Relaxed structures from a DFT study of the reaction GaCl3(g) + H* → GaCl2* + HCl(g) (exchange with a surface group; the two bonds swap partners) at a surface Si atom on H-covered Si(110)

They can include metastable forms and reference structures, such as a clean host or a free molecule. Learned potentials proposed many of the starting structures, and made any amorphous part.

A slab (Cl3GaH24Si60), relaxed in r2SCAN+rVV10 with the first 24 atoms held:
88
Lattice="11.5311 0 0 0 10.8716 0 0 0 25" pbc="T T F"
H 0 0.499 6
H 3.844 0.499 6
H 7.687 0.499 6
H 1.922 3.578 6
H 5.766 3.578 6
H 9.609 3.578 6
H 0 5.934 6
H 3.844 5.934 6
H 7.687 5.934 6
H 1.922 9.014 6
H 5.766 9.014 6
H 9.609 9.014 6
Si 0 1.359 7.217
Si 3.844 1.359 7.217
Si 7.687 1.359 7.217
Si 1.922 2.718 7.217
Si 5.766 2.718 7.217
Si 9.609 2.718 7.217
Si 0 6.795 7.217
Si 3.844 6.795 7.217
Si 7.687 6.795 7.217
Si 1.922 8.154 7.217
Si 5.766 8.154 7.217
Si 9.609 8.154 7.217
Si 1.922 4.078 9.129
Si 5.765 4.08 9.13
Si 9.609 4.078 9.129
Si 0 5.437 9.131
Si 3.843 5.436 9.128
Si 7.688 5.436 9.128
Si 1.922 9.513 9.13
Si 5.765 9.512 9.133
Si 9.609 9.513 9.13
Si -0.001 10.869 9.129
Si 3.844 10.869 9.129
Si 7.686 10.87 9.129
Si -0.001 1.357 11.046
Si 3.843 1.356 11.048
Si 7.687 1.356 11.048
Si 1.921 2.714 11.045
Si 5.766 2.713 11.046
Si 9.609 2.715 11.045
Si 3.844 6.797 11.044
Si 7.686 6.797 11.044
Si -0.001 6.795 11.052
Si 1.921 8.156 11.051
Si 5.765 8.157 11.058
Si 9.608 8.156 11.05
Si -0.001 0.004 12.968
Si 3.848 0.002 12.97
Si 7.682 0.002 12.971
Si 1.919 4.069 12.965
Si 5.765 4.095 12.957
Si 9.611 4.069 12.964
Si -0.001 5.434 12.971
Si 3.832 5.439 12.961
Si 7.698 5.439 12.962
Si 1.921 9.516 12.971
Si 5.765 9.501 12.993
Si 9.608 9.516 12.971
Si 5.764 2.658 14.822
Si 3.817 1.355 14.899
Si 7.711 1.356 14.9
Si 11.53 1.364 14.883
Si 1.91 2.72 14.889
Si 9.618 2.72 14.889
Si -0.001 6.803 14.881
Si 3.83 6.792 14.877
Si 7.701 6.792 14.878
Si 1.919 8.147 14.879
Si 5.765 8.118 14.907
Si 9.611 8.147 14.878
H 3.853 0.452 16.083
H 7.675 0.453 16.084
H 11.529 0.489 16.094
H 1.899 3.608 16.087
H 5.762 3.62 16.053
H 9.629 3.609 16.086
H 0 5.933 16.096
H 3.784 5.887 16.063
H 7.747 5.888 16.064
H 1.927 9.016 16.095
H 5.765 8.991 16.119
H 9.606 9.017 16.093
Ga 5.761 3.691 17.952
Cl 5.755 5.799 18.249
Cl 3.941 2.656 18.339
Cl 7.588 2.667 18.338

A slab (Cl3GaH24Si60), relaxed in r2SCAN+rVV10 with the first 24 atoms held:
88
Lattice="11.5311 0 0 0 10.8716 0 0 0 25" pbc="T T F"
H 0 0.499 6
H 3.844 0.499 6
H 7.687 0.499 6
H 1.922 3.578 6
H 5.766 3.578 6
H 9.609 3.578 6
H 0 5.934 6
H 3.844 5.934 6
H 7.687 5.934 6
H 1.922 9.014 6
H 5.766 9.014 6
H 9.609 9.014 6
Si 0 1.359 7.217
Si 3.844 1.359 7.217
Si 7.687 1.359 7.217
Si 1.922 2.718 7.217
Si 5.766 2.718 7.217
Si 9.609 2.718 7.217
Si 0 6.795 7.217
Si 3.844 6.795 7.217
Si 7.687 6.795 7.217
Si 1.922 8.154 7.217
Si 5.766 8.154 7.217
Si 9.609 8.154 7.217
Si 1.921 4.078 9.13
Si 5.765 4.08 9.13
Si 9.609 4.078 9.129
Si 0 5.436 9.131
Si 3.843 5.436 9.129
Si 7.687 5.436 9.129
Si 1.922 9.512 9.13
Si 5.765 9.512 9.133
Si 9.609 9.513 9.13
Si 0 10.87 9.129
Si 3.844 10.87 9.128
Si 7.686 10.87 9.128
Si 0 1.358 11.046
Si 3.842 1.357 11.047
Si 7.686 1.358 11.046
Si 1.92 2.716 11.047
Si 5.764 2.714 11.048
Si 9.609 2.715 11.045
Si 3.844 6.796 11.046
Si 7.686 6.796 11.045
Si 9.608 8.155 11.049
Si -0.001 6.794 11.051
Si 1.922 8.154 11.051
Si 5.765 8.156 11.057
Si 0 0.004 12.968
Si 3.847 -0.001 12.966
Si 7.682 0.001 12.965
Si 1.919 4.07 12.968
Si 5.765 4.095 12.962
Si 9.611 4.069 12.965
Si 3.832 5.439 12.966
Si 7.698 5.44 12.966
Si 11.53 5.435 12.972
Si 1.92 9.514 12.971
Si 5.765 9.5 12.991
Si 9.608 9.518 12.966
Si 5.766 2.65 14.822
Si 3.818 1.349 14.897
Si 0.001 1.364 14.884
Si 7.715 1.35 14.897
Si 1.914 2.718 14.89
Si 9.62 2.718 14.888
Si 3.829 6.794 14.882
Si 7.699 6.796 14.88
Si 11.524 6.81 14.879
Si 1.917 8.149 14.883
Si 5.763 8.121 14.907
Si 9.607 8.155 14.875
H 3.852 0.444 16.079
H 7.68 0.445 16.08
H 0 0.489 16.094
H 1.91 3.6 16.092
H 5.768 3.603 16.058
H 9.631 3.607 16.085
H 3.789 5.89 16.068
H 7.744 5.895 16.068
H 11.508 5.94 16.093
H 1.923 9.023 16.095
H 5.763 8.997 16.117
H 9.605 9.029 16.087
Ga 5.793 3.647 17.969
Cl 7.641 2.655 18.334
Cl 5.752 5.753 18.27
Cl 3.999 2.571 18.362

A slab (Cl2GaH23Si60), relaxed in r2SCAN+rVV10 with the first 24 atoms held:
86
Lattice="11.5311 0 0 0 10.8716 0 0 0 25" pbc="T T F"
H 0 0.499 6
H 3.844 0.499 6
H 7.687 0.499 6
H 1.922 3.578 6
H 5.766 3.578 6
H 9.609 3.578 6
H 0 5.934 6
H 3.844 5.934 6
H 7.687 5.934 6
H 1.922 9.014 6
H 5.766 9.014 6
H 9.609 9.014 6
Si 0 1.359 7.217
Si 3.844 1.359 7.217
Si 7.687 1.359 7.217
Si 1.922 2.718 7.217
Si 5.766 2.718 7.217
Si 9.609 2.718 7.217
Si 0 6.795 7.217
Si 3.844 6.795 7.217
Si 7.687 6.795 7.217
Si 1.922 8.154 7.217
Si 5.766 8.154 7.217
Si 9.609 8.154 7.217
Si 3.845 0.001 9.131
Si 7.686 0.001 9.131
Si 1.922 4.078 9.128
Si 5.766 4.075 9.136
Si 9.609 4.078 9.127
Si 0 5.434 9.128
Si 3.845 5.434 9.129
Si 7.686 5.434 9.129
Si 1.923 9.514 9.13
Si 5.766 9.514 9.129
Si 9.608 9.514 9.13
Si 0 10.87 9.129
Si 0 1.358 11.046
Si 1.921 2.719 11.045
Si 9.61 2.719 11.045
Si 0 6.793 11.047
Si 3.845 6.794 11.046
Si 7.686 6.794 11.046
Si 1.922 8.15 11.046
Si 5.766 8.155 11.048
Si 9.61 8.15 11.046
Si 3.842 1.361 11.05
Si 7.689 1.361 11.05
Si 5.766 2.719 11.065
Si 1.919 4.074 12.965
Si 5.765 4.099 12.983
Si 9.613 4.075 12.964
Si 0 5.438 12.969
Si 3.835 5.443 12.971
Si 7.696 5.442 12.97
Si 1.918 9.505 12.966
Si 5.766 9.519 12.964
Si 9.613 9.505 12.967
Si 0 10.867 12.962
Si 3.837 10.867 12.964
Si 7.695 10.867 12.964
Si 0 1.358 14.871
Si 3.828 1.363 14.875
Si 7.704 1.363 14.875
Si 1.911 2.714 14.879
Si 5.766 2.687 14.87
Si 9.621 2.715 14.878
Si 0 6.797 14.886
Si 3.844 6.816 14.875
Si 7.687 6.814 14.875
Si 1.916 8.148 14.885
Si 9.615 8.147 14.886
Si 5.766 8.157 14.874
H 3.849 0.499 16.094
H 7.685 0.499 16.094
H 11.528 0.484 16.083
H 1.897 3.594 16.081
H 9.636 3.596 16.08
H 0.001 5.921 16.096
H 3.859 5.936 16.084
H 7.672 5.932 16.084
H 1.918 9.027 16.092
H 5.766 9.029 16.087
H 9.612 9.026 16.093
Ga 5.768 3.643 17.049
Cl 4.008 3.89 18.246
Cl 7.528 3.873 18.251
